Relaxed surfaces of Fe7GaAl4 (P4/mmm)

Miller indices refer to the conventional cell with roughly a = 3.0 Å, c = 16.8 Å. A slab's termination, or an adsorbate's site, needn't be the most stable one. Unless it was free, the lattice is the bulk crystal's, which may come from another functional.

A (110) slab (20 Al, 35 Fe and 5 Ga atoms, net moment 34.1 μB), relaxed in RPBE:
60
Lattice="4.1881 0 0 0 16.9097 0 0 0 22.5163" pbc="T T F"
Ga 1.747 8.457 6.731
Al 1.79 2.747 6.773
Al 1.79 14.168 6.773
Fe 1.803 0.002 6.909
Al 1.779 5.591 6.884
Al 1.779 11.324 6.884
Fe 3.906 1.35 7.108
Fe 3.906 15.565 7.108
Fe 3.865 4.166 7.167
Fe 3.845 7.037 7.179
Fe 3.845 9.877 7.179
Fe 3.865 12.748 7.167
Fe 2.267 1.329 9.007
Fe 2.304 4.126 9.016
Fe 2.317 7.051 9.018
Fe 2.317 9.864 9.018
Fe 2.304 12.788 9.016
Fe 2.267 15.585 9.007
Fe 0.153 0.002 9.158
Al 0.202 2.753 9.196
Al 0.207 5.581 9.239
Ga 0.226 8.457 9.208
Al 0.207 11.333 9.239
Al 0.202 14.162 9.196
Fe 2.297 0.002 11.234
Fe 0.221 1.296 11.234
Al 2.32 2.754 11.234
Fe 0.228 4.129 11.234
Al 2.318 5.574 11.234
Fe 0.239 7.038 11.234
Ga 2.333 8.457 11.234
Fe 0.239 9.876 11.234
Al 2.318 11.34 11.234
Fe 0.228 12.786 11.234
Al 2.32 14.161 11.234
Fe 0.221 15.618 11.234
Al 0.207 5.581 13.228
Al 0.207 11.333 13.228
Fe 0.153 0.002 13.309
Al 0.202 2.753 13.271
Ga 0.226 8.457 13.259
Al 0.202 14.162 13.271
Fe 2.317 7.051 13.449
Fe 2.317 9.864 13.449
Fe 2.267 1.329 13.46
Fe 2.304 4.126 13.451
Fe 2.304 12.788 13.451
Fe 2.267 15.585 13.46
Fe 3.865 4.166 15.3
Fe 3.845 7.037 15.288
Fe 3.845 9.877 15.288
Fe 3.865 12.748 15.3
Fe 3.906 1.35 15.359
Fe 3.906 15.565 15.359
Fe 1.803 0.002 15.558
Al 1.779 5.591 15.583
Al 1.779 11.324 15.583
Al 1.79 2.747 15.694
Ga 1.747 8.457 15.736
Al 1.79 14.168 15.694

A (110) slab with H added as an adsorbate (40 Al, 70 Fe, 10 Ga and 1 H atoms, net moment 67 μB), relaxed in RPBE with the first 72 atoms held:
121
Lattice="8.3763 0 0 0 16.9097 0 0 0 22.5163" pbc="T T F"
Al 1.79 2.747 5.523
Al 5.978 2.747 5.523
Ga 1.747 8.457 5.481
Ga 5.935 8.457 5.481
Al 1.79 14.168 5.523
Al 5.978 14.168 5.523
Al 1.779 5.591 5.634
Al 5.967 5.591 5.634
Al 1.779 11.324 5.634
Al 5.967 11.324 5.634
Fe 1.803 0.002 5.659
Fe 5.991 0.002 5.659
Fe 3.906 1.35 5.858
Fe 8.094 1.35 5.858
Fe 3.865 4.166 5.917
Fe 8.053 4.166 5.917
Fe 3.845 7.037 5.929
Fe 8.033 7.037 5.929
Fe 3.845 9.877 5.929
Fe 8.033 9.877 5.929
Fe 3.865 12.748 5.917
Fe 8.053 12.748 5.917
Fe 3.906 15.565 5.858
Fe 8.094 15.565 5.858
Fe 2.267 1.329 7.757
Fe 6.455 1.329 7.757
Fe 2.304 4.126 7.766
Fe 6.492 4.126 7.766
Fe 2.317 7.051 7.768
Fe 6.505 7.051 7.768
Fe 2.317 9.864 7.768
Fe 6.505 9.864 7.768
Fe 2.304 12.788 7.766
Fe 6.492 12.788 7.766
Fe 2.267 15.585 7.757
Fe 6.455 15.585 7.757
Fe 0.153 0.002 7.908
Fe 4.341 0.002 7.908
Al 0.202 2.753 7.946
Al 4.39 2.753 7.946
Al 0.202 14.162 7.946
Al 4.39 14.162 7.946
Al 0.207 5.581 7.989
Al 4.395 5.581 7.989
Ga 0.226 8.457 7.958
Ga 4.414 8.457 7.958
Al 0.207 11.333 7.989
Al 4.395 11.333 7.989
Fe 2.297 0.002 9.984
Fe 6.485 0.002 9.984
Fe 0.221 1.296 9.984
Fe 4.41 1.296 9.984
Al 2.32 2.754 9.984
Al 6.508 2.754 9.984
Fe 0.228 4.129 9.984
Fe 4.416 4.129 9.984
Al 2.318 5.574 9.984
Al 6.506 5.574 9.984
Fe 0.239 7.038 9.984
Fe 4.427 7.038 9.984
Ga 2.333 8.457 9.984
Ga 6.522 8.457 9.984
Fe 0.239 9.876 9.984
Fe 4.427 9.876 9.984
Al 2.318 11.34 9.984
Al 6.506 11.34 9.984
Fe 0.228 12.786 9.984
Fe 4.416 12.786 9.984
Al 2.32 14.161 9.984
Al 6.508 14.161 9.984
Fe 0.221 15.618 9.984
Fe 4.41 15.618 9.984
Al 0.206 2.742 12.021
Al 4.391 2.75 12.02
Al 0.208 5.58 11.978
Al 4.396 5.581 11.977
Ga 0.228 8.457 12.009
Ga 4.413 8.457 12.011
Al 0.208 11.335 11.978
Al 4.396 11.333 11.977
Al 0.206 14.173 12.021
Al 4.391 14.164 12.02
Fe 0.158 0.002 12.054
Fe 4.352 0.002 12.055
Fe 2.275 1.323 12.196
Fe 6.461 1.326 12.213
Fe 2.303 4.124 12.199
Fe 6.493 4.125 12.195
Fe 2.318 7.047 12.2
Fe 6.506 7.049 12.197
Fe 2.318 9.868 12.2
Fe 6.506 9.865 12.197
Fe 2.303 12.79 12.199
Fe 6.493 12.789 12.195
Fe 2.275 15.591 12.196
Fe 6.461 15.588 12.213
Fe 8.055 4.147 14.035
Fe 3.869 4.163 14.042
Fe 3.845 7.032 14.039
Fe 8.035 7.035 14.037
Fe 3.845 9.883 14.039
Fe 8.035 9.879 14.037
Fe 3.869 12.751 14.042
Fe 8.055 12.768 14.035
Fe 3.918 1.33 14.103
Fe 8.087 1.368 14.145
Fe 8.087 15.546 14.145
Fe 3.918 15.584 14.103
Fe 1.8 0.002 14.294
Fe 6.002 0.002 14.321
Al 1.776 5.581 14.334
Al 5.974 5.583 14.333
Al 1.776 11.334 14.334
Al 5.974 11.331 14.333
Al 1.805 2.736 14.431
Al 1.805 14.179 14.431
Al 5.975 2.746 14.454
Ga 1.748 8.457 14.485
Ga 5.934 8.457 14.483
Al 5.975 14.168 14.454
H 0.206 0.002 15.167

A (110) slab with H added as an adsorbate (40 Al, 70 Fe, 10 Ga and 1 H atoms, net moment 67 μB), relaxed in RPBE with the first 72 atoms held:
121
Lattice="8.3763 0 0 0 16.9097 0 0 0 22.5163" pbc="T T F"
Al 1.79 2.747 5.523
Al 5.978 2.747 5.523
Ga 1.747 8.457 5.481
Ga 5.935 8.457 5.481
Al 1.79 14.168 5.523
Al 5.978 14.168 5.523
Al 1.779 5.591 5.634
Al 5.967 5.591 5.634
Al 1.779 11.324 5.634
Al 5.967 11.324 5.634
Fe 1.803 0.002 5.659
Fe 5.991 0.002 5.659
Fe 3.906 1.35 5.858
Fe 8.094 1.35 5.858
Fe 3.865 4.166 5.917
Fe 8.053 4.166 5.917
Fe 3.845 7.037 5.929
Fe 8.033 7.037 5.929
Fe 3.845 9.877 5.929
Fe 8.033 9.877 5.929
Fe 3.865 12.748 5.917
Fe 8.053 12.748 5.917
Fe 3.906 15.565 5.858
Fe 8.094 15.565 5.858
Fe 2.267 1.329 7.757
Fe 6.455 1.329 7.757
Fe 2.304 4.126 7.766
Fe 6.492 4.126 7.766
Fe 2.317 7.051 7.768
Fe 6.505 7.051 7.768
Fe 2.317 9.864 7.768
Fe 6.505 9.864 7.768
Fe 2.304 12.788 7.766
Fe 6.492 12.788 7.766
Fe 2.267 15.585 7.757
Fe 6.455 15.585 7.757
Fe 0.153 0.002 7.908
Fe 4.341 0.002 7.908
Al 0.202 2.753 7.946
Al 4.39 2.753 7.946
Al 0.202 14.162 7.946
Al 4.39 14.162 7.946
Al 0.207 5.581 7.989
Al 4.395 5.581 7.989
Ga 0.226 8.457 7.958
Ga 4.414 8.457 7.958
Al 0.207 11.333 7.989
Al 4.395 11.333 7.989
Fe 2.297 0.002 9.984
Fe 6.485 0.002 9.984
Fe 0.221 1.296 9.984
Fe 4.41 1.296 9.984
Al 2.32 2.754 9.984
Al 6.508 2.754 9.984
Fe 0.228 4.129 9.984
Fe 4.416 4.129 9.984
Al 2.318 5.574 9.984
Al 6.506 5.574 9.984
Fe 0.239 7.038 9.984
Fe 4.427 7.038 9.984
Ga 2.333 8.457 9.984
Ga 6.522 8.457 9.984
Fe 0.239 9.876 9.984
Fe 4.427 9.876 9.984
Al 2.318 11.34 9.984
Al 6.506 11.34 9.984
Fe 0.228 12.786 9.984
Fe 4.416 12.786 9.984
Al 2.32 14.161 9.984
Al 6.508 14.161 9.984
Fe 0.221 15.618 9.984
Fe 4.41 15.618 9.984
Al 0.205 2.742 12.022
Al 4.39 2.75 12.019
Al 0.208 5.579 11.978
Al 4.397 5.581 11.978
Ga 0.228 8.457 12.009
Ga 4.413 8.457 12.011
Al 0.208 11.335 11.978
Al 4.397 11.333 11.978
Al 0.205 14.172 12.022
Al 4.39 14.165 12.019
Fe 0.16 0.002 12.066
Fe 4.355 0.002 12.06
Fe 2.272 1.324 12.197
Fe 6.459 1.328 12.201
Fe 2.305 4.125 12.199
Fe 6.491 4.125 12.194
Fe 2.319 7.047 12.201
Fe 6.507 7.05 12.199
Fe 2.319 9.868 12.201
Fe 6.507 9.864 12.199
Fe 2.305 12.789 12.199
Fe 6.491 12.789 12.194
Fe 2.272 15.59 12.197
Fe 6.459 15.586 12.201
Fe 8.059 4.141 14.033
Fe 3.873 4.163 14.043
Fe 3.848 7.031 14.04
Fe 8.037 7.032 14.037
Fe 3.848 9.883 14.04
Fe 8.037 9.882 14.037
Fe 3.873 12.751 14.043
Fe 8.059 12.773 14.033
Fe 3.917 1.342 14.102
Fe 3.917 15.572 14.102
Fe 8.099 1.356 14.152
Fe 8.099 15.559 14.152
Fe 1.83 0.002 14.301
Fe 6.016 0.002 14.312
Al 1.779 5.58 14.332
Al 5.977 5.579 14.333
Al 1.779 11.334 14.332
Al 5.977 11.335 14.333
Al 1.801 2.739 14.438
Al 1.801 14.176 14.438
Al 5.981 2.74 14.45
Ga 1.75 8.457 14.483
Ga 5.938 8.457 14.483
Al 5.981 14.174 14.45
H 7.602 0.002 15.184

A (110) slab with CH3 added as an adsorbate (40 Al, 1 C, 70 Fe, 10 Ga and 3 H atoms, net moment 66.9 μB), relaxed in RPBE with the first 72 atoms held:
124
Lattice="8.3763 0 0 0 16.9097 0 0 0 22.5163" pbc="T T F"
Al 1.79 2.747 5.523
Al 5.978 2.747 5.523
Ga 1.747 8.457 5.481
Ga 5.935 8.457 5.481
Al 1.79 14.168 5.523
Al 5.978 14.168 5.523
Al 1.779 5.591 5.634
Al 5.967 5.591 5.634
Al 1.779 11.324 5.634
Al 5.967 11.324 5.634
Fe 1.803 0.002 5.659
Fe 5.991 0.002 5.659
Fe 3.906 1.35 5.858
Fe 8.094 1.35 5.858
Fe 3.865 4.166 5.917
Fe 8.053 4.166 5.917
Fe 3.845 7.037 5.929
Fe 8.033 7.037 5.929
Fe 3.845 9.877 5.929
Fe 8.033 9.877 5.929
Fe 3.865 12.748 5.917
Fe 8.053 12.748 5.917
Fe 3.906 15.565 5.858
Fe 8.094 15.565 5.858
Fe 2.267 1.329 7.757
Fe 6.455 1.329 7.757
Fe 2.304 4.126 7.766
Fe 6.492 4.126 7.766
Fe 2.317 7.051 7.768
Fe 6.505 7.051 7.768
Fe 2.317 9.864 7.768
Fe 6.505 9.864 7.768
Fe 2.304 12.788 7.766
Fe 6.492 12.788 7.766
Fe 2.267 15.585 7.757
Fe 6.455 15.585 7.757
Fe 0.153 0.002 7.908
Fe 4.341 0.002 7.908
Al 0.202 2.753 7.946
Al 4.39 2.753 7.946
Al 0.202 14.162 7.946
Al 4.39 14.162 7.946
Al 0.207 5.581 7.989
Al 4.395 5.581 7.989
Ga 0.226 8.457 7.958
Ga 4.414 8.457 7.958
Al 0.207 11.333 7.989
Al 4.395 11.333 7.989
Fe 2.297 0.002 9.984
Fe 6.485 0.002 9.984
Fe 0.221 1.296 9.984
Fe 4.41 1.296 9.984
Al 2.32 2.754 9.984
Al 6.508 2.754 9.984
Fe 0.228 4.129 9.984
Fe 4.416 4.129 9.984
Al 2.318 5.574 9.984
Al 6.506 5.574 9.984
Fe 0.239 7.038 9.984
Fe 4.427 7.038 9.984
Ga 2.333 8.457 9.984
Ga 6.522 8.457 9.984
Fe 0.239 9.876 9.984
Fe 4.427 9.876 9.984
Al 2.318 11.34 9.984
Al 6.506 11.34 9.984
Fe 0.228 12.786 9.984
Fe 4.416 12.786 9.984
Al 2.32 14.161 9.984
Al 6.508 14.161 9.984
Fe 0.221 15.618 9.984
Fe 4.41 15.618 9.984
Al 4.382 2.727 12.042
Al 0.205 2.751 12.015
Al 0.209 5.583 11.976
Al 4.397 5.579 11.978
Ga 0.224 8.457 12.011
Ga 4.42 8.457 12.008
Al 0.209 11.331 11.976
Al 4.397 11.335 11.978
Al 0.205 14.163 12.015
Al 4.382 14.188 12.042
Fe 0.17 0.002 12.067
Fe 4.343 0.002 12.094
Fe 2.271 1.323 12.2
Fe 6.463 1.329 12.174
Fe 2.305 4.134 12.185
Fe 6.489 4.12 12.194
Fe 6.507 7.045 12.202
Fe 2.321 7.054 12.198
Fe 2.321 9.86 12.198
Fe 6.507 9.869 12.202
Fe 2.304 12.78 12.184
Fe 6.489 12.795 12.195
Fe 2.271 15.592 12.199
Fe 6.462 15.586 12.175
Fe 3.872 4.145 14.031
Fe 8.062 4.172 14.039
Fe 3.852 7.038 14.038
Fe 8.037 7.032 14.039
Fe 3.852 9.876 14.037
Fe 8.037 9.882 14.039
Fe 8.062 12.742 14.038
Fe 3.872 12.769 14.031
Fe 8.114 1.358 14.102
Fe 8.114 15.556 14.102
Fe 3.921 1.325 14.222
Fe 3.922 15.589 14.221
Fe 1.831 0.001 14.304
Fe 6.064 0.002 14.258
Al 1.793 5.584 14.33
Al 5.967 5.579 14.334
Al 1.793 11.331 14.33
Al 5.967 11.335 14.334
Al 5.996 2.739 14.422
Al 1.796 2.758 14.399
Al 1.797 14.156 14.397
Al 5.995 14.175 14.424
Ga 1.748 8.457 14.489
Ga 5.942 8.457 14.489
C 3.283 -0.001 15.935
H 3.833 0.889 16.321
H 3.837 16.02 16.319
H 2.301 16.905 16.457

A (110) slab with CH3 added as an adsorbate (40 Al, 1 C, 70 Fe, 10 Ga and 3 H atoms, net moment 67 μB), relaxed in RPBE with the first 72 atoms held:
124
Lattice="8.3763 0 0 0 16.9097 0 0 0 22.5163" pbc="T T F"
Al 1.79 2.747 5.523
Al 5.978 2.747 5.523
Ga 1.747 8.457 5.481
Ga 5.935 8.457 5.481
Al 1.79 14.168 5.523
Al 5.978 14.168 5.523
Al 1.779 5.591 5.634
Al 5.967 5.591 5.634
Al 1.779 11.324 5.634
Al 5.967 11.324 5.634
Fe 1.803 0.002 5.659
Fe 5.991 0.002 5.659
Fe 3.906 1.35 5.858
Fe 8.094 1.35 5.858
Fe 3.865 4.166 5.917
Fe 8.053 4.166 5.917
Fe 3.845 7.037 5.929
Fe 8.033 7.037 5.929
Fe 3.845 9.877 5.929
Fe 8.033 9.877 5.929
Fe 3.865 12.748 5.917
Fe 8.053 12.748 5.917
Fe 3.906 15.565 5.858
Fe 8.094 15.565 5.858
Fe 2.267 1.329 7.757
Fe 6.455 1.329 7.757
Fe 2.304 4.126 7.766
Fe 6.492 4.126 7.766
Fe 2.317 7.051 7.768
Fe 6.505 7.051 7.768
Fe 2.317 9.864 7.768
Fe 6.505 9.864 7.768
Fe 2.304 12.788 7.766
Fe 6.492 12.788 7.766
Fe 2.267 15.585 7.757
Fe 6.455 15.585 7.757
Fe 0.153 0.002 7.908
Fe 4.341 0.002 7.908
Al 0.202 2.753 7.946
Al 4.39 2.753 7.946
Al 0.202 14.162 7.946
Al 4.39 14.162 7.946
Al 0.207 5.581 7.989
Al 4.395 5.581 7.989
Ga 0.226 8.457 7.958
Ga 4.414 8.457 7.958
Al 0.207 11.333 7.989
Al 4.395 11.333 7.989
Fe 2.297 0.002 9.984
Fe 6.485 0.002 9.984
Fe 0.221 1.296 9.984
Fe 4.41 1.296 9.984
Al 2.32 2.754 9.984
Al 6.508 2.754 9.984
Fe 0.228 4.129 9.984
Fe 4.416 4.129 9.984
Al 2.318 5.574 9.984
Al 6.506 5.574 9.984
Fe 0.239 7.038 9.984
Fe 4.427 7.038 9.984
Ga 2.333 8.457 9.984
Ga 6.522 8.457 9.984
Fe 0.239 9.876 9.984
Fe 4.427 9.876 9.984
Al 2.318 11.34 9.984
Al 6.506 11.34 9.984
Fe 0.228 12.786 9.984
Fe 4.416 12.786 9.984
Al 2.32 14.161 9.984
Al 6.508 14.161 9.984
Fe 0.221 15.618 9.984
Fe 4.41 15.618 9.984
Fe 4.353 0.002 12.048
Al 0.197 2.731 12.038
Al 4.388 2.748 12.016
Al 0.204 5.58 11.979
Al 4.397 5.585 11.974
Ga 0.23 8.457 12.008
Ga 4.408 8.457 12.008
Al 0.204 11.334 11.979
Al 4.397 11.329 11.974
Al 0.196 14.183 12.038
Al 4.388 14.166 12.016
Fe 0.146 0.002 12.095
Fe 2.27 1.315 12.19
Fe 6.459 1.324 12.203
Fe 2.299 4.125 12.188
Fe 6.489 4.128 12.191
Fe 2.315 7.044 12.201
Fe 6.505 7.056 12.199
Fe 2.315 9.87 12.201
Fe 6.505 9.858 12.199
Fe 2.299 12.789 12.188
Fe 6.489 12.786 12.191
Fe 2.27 15.599 12.19
Fe 6.458 15.59 12.202
Fe 3.878 4.173 14.031
Fe 8.057 4.152 14.036
Fe 3.85 7.037 14.039
Fe 8.041 7.038 14.038
Fe 3.85 9.877 14.039
Fe 8.041 9.876 14.038
Fe 3.878 12.742 14.031
Fe 8.057 12.763 14.037
Fe 3.912 1.328 14.1
Fe 3.912 15.586 14.099
Fe 8.104 1.359 14.217
Fe 8.103 15.555 14.216
Fe 1.781 0.002 14.325
Fe 5.987 0.003 14.283
Al 1.783 5.581 14.334
Al 5.978 5.587 14.33
Al 1.783 11.333 14.334
Al 5.978 11.327 14.33
Al 5.972 2.747 14.421
Al 1.819 2.755 14.395
Al 1.818 14.159 14.395
Al 5.972 14.167 14.42
Ga 1.753 8.457 14.493
Ga 5.941 8.457 14.491
C 0.308 0.003 15.95
H 8.13 0.891 16.333
H 8.124 16.027 16.329
H 1.281 -0.001 16.487

A (110) slab with CH3 added as an adsorbate (40 Al, 1 C, 70 Fe, 10 Ga and 3 H atoms, net moment 66.9 μB), relaxed in RPBE with the first 72 atoms held:
124
Lattice="8.3763 0 0 0 16.9097 0 0 0 22.5163" pbc="T T F"
Al 1.79 2.747 5.523
Al 5.978 2.747 5.523
Ga 1.747 8.457 5.481
Ga 5.935 8.457 5.481
Al 1.79 14.168 5.523
Al 5.978 14.168 5.523
Al 1.779 5.591 5.634
Al 5.967 5.591 5.634
Al 1.779 11.324 5.634
Al 5.967 11.324 5.634
Fe 1.803 0.002 5.659
Fe 5.991 0.002 5.659
Fe 3.906 1.35 5.858
Fe 8.094 1.35 5.858
Fe 3.865 4.166 5.917
Fe 8.053 4.166 5.917
Fe 3.845 7.037 5.929
Fe 8.033 7.037 5.929
Fe 3.845 9.877 5.929
Fe 8.033 9.877 5.929
Fe 3.865 12.748 5.917
Fe 8.053 12.748 5.917
Fe 3.906 15.565 5.858
Fe 8.094 15.565 5.858
Fe 2.267 1.329 7.757
Fe 6.455 1.329 7.757
Fe 2.304 4.126 7.766
Fe 6.492 4.126 7.766
Fe 2.317 7.051 7.768
Fe 6.505 7.051 7.768
Fe 2.317 9.864 7.768
Fe 6.505 9.864 7.768
Fe 2.304 12.788 7.766
Fe 6.492 12.788 7.766
Fe 2.267 15.585 7.757
Fe 6.455 15.585 7.757
Fe 0.153 0.002 7.908
Fe 4.341 0.002 7.908
Al 0.202 2.753 7.946
Al 4.39 2.753 7.946
Al 0.202 14.162 7.946
Al 4.39 14.162 7.946
Al 0.207 5.581 7.989
Al 4.395 5.581 7.989
Ga 0.226 8.457 7.958
Ga 4.414 8.457 7.958
Al 0.207 11.333 7.989
Al 4.395 11.333 7.989
Fe 2.297 0.002 9.984
Fe 6.485 0.002 9.984
Fe 0.221 1.296 9.984
Fe 4.41 1.296 9.984
Al 2.32 2.754 9.984
Al 6.508 2.754 9.984
Fe 0.228 4.129 9.984
Fe 4.416 4.129 9.984
Al 2.318 5.574 9.984
Al 6.506 5.574 9.984
Fe 0.239 7.038 9.984
Fe 4.427 7.038 9.984
Ga 2.333 8.457 9.984
Ga 6.522 8.457 9.984
Fe 0.239 9.876 9.984
Fe 4.427 9.876 9.984
Al 2.318 11.34 9.984
Al 6.506 11.34 9.984
Fe 0.228 12.786 9.984
Fe 4.416 12.786 9.984
Al 2.32 14.161 9.984
Al 6.508 14.161 9.984
Fe 0.221 15.618 9.984
Fe 4.41 15.618 9.984
Fe 4.36 0.001 12.034
Al 0.18 2.731 12.048
Al 4.403 2.754 12.002
Al 0.214 5.589 11.968
Al 4.387 5.578 11.984
Ga 0.229 8.458 12.017
Ga 4.418 8.452 12.015
Al 0.21 11.334 11.985
Al 4.402 11.331 11.98
Al 0.215 14.156 12.01
Al 4.383 14.165 12.022
Fe 0.143 0.011 12.099
Fe 2.271 1.328 12.227
Fe 6.462 1.327 12.197
Fe 2.291 4.114 12.191
Fe 6.491 4.151 12.185
Fe 2.317 7.049 12.204
Fe 6.51 7.044 12.207
Fe 2.325 9.865 12.203
Fe 6.507 9.862 12.202
Fe 2.311 12.779 12.199
Fe 6.497 12.792 12.203
Fe 2.264 15.605 12.23
Fe 6.46 15.574 12.192
Fe 3.86 4.133 14.037
Fe 8.046 4.205 14.007
Fe 3.848 7.038 14.05
Fe 8.032 7.036 14.048
Fe 3.851 9.875 14.038
Fe 8.041 9.88 14.047
Fe 3.872 12.738 14.043
Fe 3.948 1.329 14.068
Fe 8.067 12.754 14.055
Fe 8.103 15.514 14.097
Fe 3.914 15.6 14.094
Fe 6.053 0.001 14.25
Fe 8.142 1.341 14.253
Al 1.79 5.579 14.339
Al 5.953 5.583 14.337
Al 1.787 11.32 14.342
Al 5.976 11.328 14.335
Al 1.797 2.745 14.414
Al 6.007 2.747 14.378
Al 1.82 14.164 14.44
Al 5.969 14.167 14.437
Fe 1.791 16.906 14.374
Ga 1.751 8.457 14.494
Ga 5.94 8.46 14.492
C 0.97 1.337 16.093
H 1.504 0.425 16.45
H 8.317 1.286 16.498
H 1.46 2.171 16.63

A (110) slab (40 Al, 70 Fe and 10 Ga atoms, net moment 67.6 μB), relaxed in RPBE with the first 72 atoms held:
120
Lattice="8.3763 0 0 0 16.9097 0 0 0 22.5163" pbc="T T F"
Al 1.79 2.747 5.523
Al 5.978 2.747 5.523
Ga 1.747 8.457 5.481
Ga 5.935 8.457 5.481
Al 1.79 14.168 5.523
Al 5.978 14.168 5.523
Al 1.779 5.591 5.634
Al 5.967 5.591 5.634
Al 1.779 11.324 5.634
Al 5.967 11.324 5.634
Fe 1.803 0.002 5.659
Fe 5.991 0.002 5.659
Fe 3.906 1.35 5.858
Fe 8.094 1.35 5.858
Fe 3.865 4.166 5.917
Fe 8.053 4.166 5.917
Fe 3.845 7.037 5.929
Fe 8.033 7.037 5.929
Fe 3.845 9.877 5.929
Fe 8.033 9.877 5.929
Fe 3.865 12.748 5.917
Fe 8.053 12.748 5.917
Fe 3.906 15.565 5.858
Fe 8.094 15.565 5.858
Fe 2.267 1.329 7.757
Fe 6.455 1.329 7.757
Fe 2.304 4.126 7.766
Fe 6.492 4.126 7.766
Fe 2.317 7.051 7.768
Fe 6.505 7.051 7.768
Fe 2.317 9.864 7.768
Fe 6.505 9.864 7.768
Fe 2.304 12.788 7.766
Fe 6.492 12.788 7.766
Fe 2.267 15.585 7.757
Fe 6.455 15.585 7.757
Fe 0.153 0.002 7.908
Fe 4.341 0.002 7.908
Al 0.202 2.753 7.946
Al 4.39 2.753 7.946
Al 0.202 14.162 7.946
Al 4.39 14.162 7.946
Al 0.207 5.581 7.989
Al 4.395 5.581 7.989
Ga 0.226 8.457 7.958
Ga 4.414 8.457 7.958
Al 0.207 11.333 7.989
Al 4.395 11.333 7.989
Fe 2.297 0.002 9.984
Fe 6.485 0.002 9.984
Fe 0.221 1.296 9.984
Fe 4.41 1.296 9.984
Al 2.32 2.754 9.984
Al 6.508 2.754 9.984
Fe 0.228 4.129 9.984
Fe 4.416 4.129 9.984
Al 2.318 5.574 9.984
Al 6.506 5.574 9.984
Fe 0.239 7.038 9.984
Fe 4.427 7.038 9.984
Ga 2.333 8.457 9.984
Ga 6.522 8.457 9.984
Fe 0.239 9.876 9.984
Fe 4.427 9.876 9.984
Al 2.318 11.34 9.984
Al 6.506 11.34 9.984
Fe 0.228 12.786 9.984
Fe 4.416 12.786 9.984
Al 2.32 14.161 9.984
Al 6.508 14.161 9.984
Fe 0.221 15.618 9.984
Fe 4.41 15.618 9.984
Al 0.207 2.751 12.02
Al 4.394 2.751 12.02
Al 0.212 5.582 11.978
Al 4.401 5.581 11.978
Ga 0.23 8.457 12.008
Ga 4.42 8.457 12.009
Al 0.212 11.333 11.978
Al 4.401 11.333 11.978
Al 0.207 14.163 12.02
Al 4.394 14.163 12.02
Fe 0.16 0.002 12.057
Fe 4.349 0.002 12.058
Fe 2.273 1.327 12.208
Fe 6.461 1.328 12.207
Fe 2.309 4.126 12.202
Fe 6.498 4.124 12.202
Fe 2.323 7.049 12.197
Fe 6.511 7.048 12.198
Fe 2.323 9.865 12.197
Fe 6.511 9.867 12.198
Fe 2.309 12.788 12.202
Fe 6.498 12.791 12.202
Fe 2.273 15.587 12.208
Fe 6.462 15.586 12.207
Fe 3.874 4.165 14.048
Fe 8.063 4.165 14.047
Fe 3.853 7.037 14.036
Fe 8.041 7.038 14.037
Fe 3.853 9.877 14.036
Fe 8.041 9.876 14.037
Fe 3.874 12.749 14.048
Fe 8.063 12.749 14.047
Fe 3.917 1.343 14.11
Fe 8.106 1.343 14.109
Fe 3.916 15.57 14.11
Fe 8.106 15.57 14.109
Fe 1.813 0.002 14.308
Fe 6.003 0.002 14.305
Al 1.788 5.59 14.334
Al 5.976 5.589 14.334
Al 1.788 11.324 14.334
Al 5.976 11.326 14.334
Al 1.8 2.744 14.443
Al 5.989 2.743 14.443
Al 1.8 14.17 14.444
Al 5.989 14.171 14.443
Ga 1.756 8.457 14.484
Ga 5.943 8.457 14.486
